Relaxed crystal structures

NaCa3N (P63/mmc), relaxed in r2SCAN+rVV10:
{"group": "P6_3/mmc", "cell": {"a": 7.419, "c": 6.244}, "sites": [["Na", "2c", "1/3", "2/3", 0.25], ["Ca", "6h", 0.8573, 0.7146, 0.25], ["N", "2a", 0, 0, 0]]}

CaCdN (P4/nmm), relaxed in r2SCAN+rVV10:
{"group": "P4/nmm", "origin": 2, "cell": {"a": 3.476, "c": 8.59}, "sites": [["Ca", "2c", 0.25, 0.25, 0.8676], ["Cd", "2c", 0.25, 0.25, 0.3993], ["N", "2c", 0.25, 0.25, 0.1518]]}

CaCdN (P4/nmm), no spin, relaxed in r2SCAN+rVV10:
{"group": "P4/nmm", "origin": 2, "cell": {"a": 3.476, "c": 8.587}, "sites": [["Ca", "2c", 0.25, 0.25, 0.8677], ["Cd", "2c", 0.25, 0.25, 0.3994], ["N", "2c", 0.25, 0.25, 0.1518]]}

CaZnN (P4/nmm), relaxed in r2SCAN+rVV10:
{"group": "P4/nmm", "origin": 2, "cell": {"a": 3.447, "c": 7.79}, "sites": [["Ca", "2c", 0.25, 0.25, 0.8524], ["Zn", "2c", 0.25, 0.25, 0.4092], ["N", "2c", 0.25, 0.25, 0.1687]]}
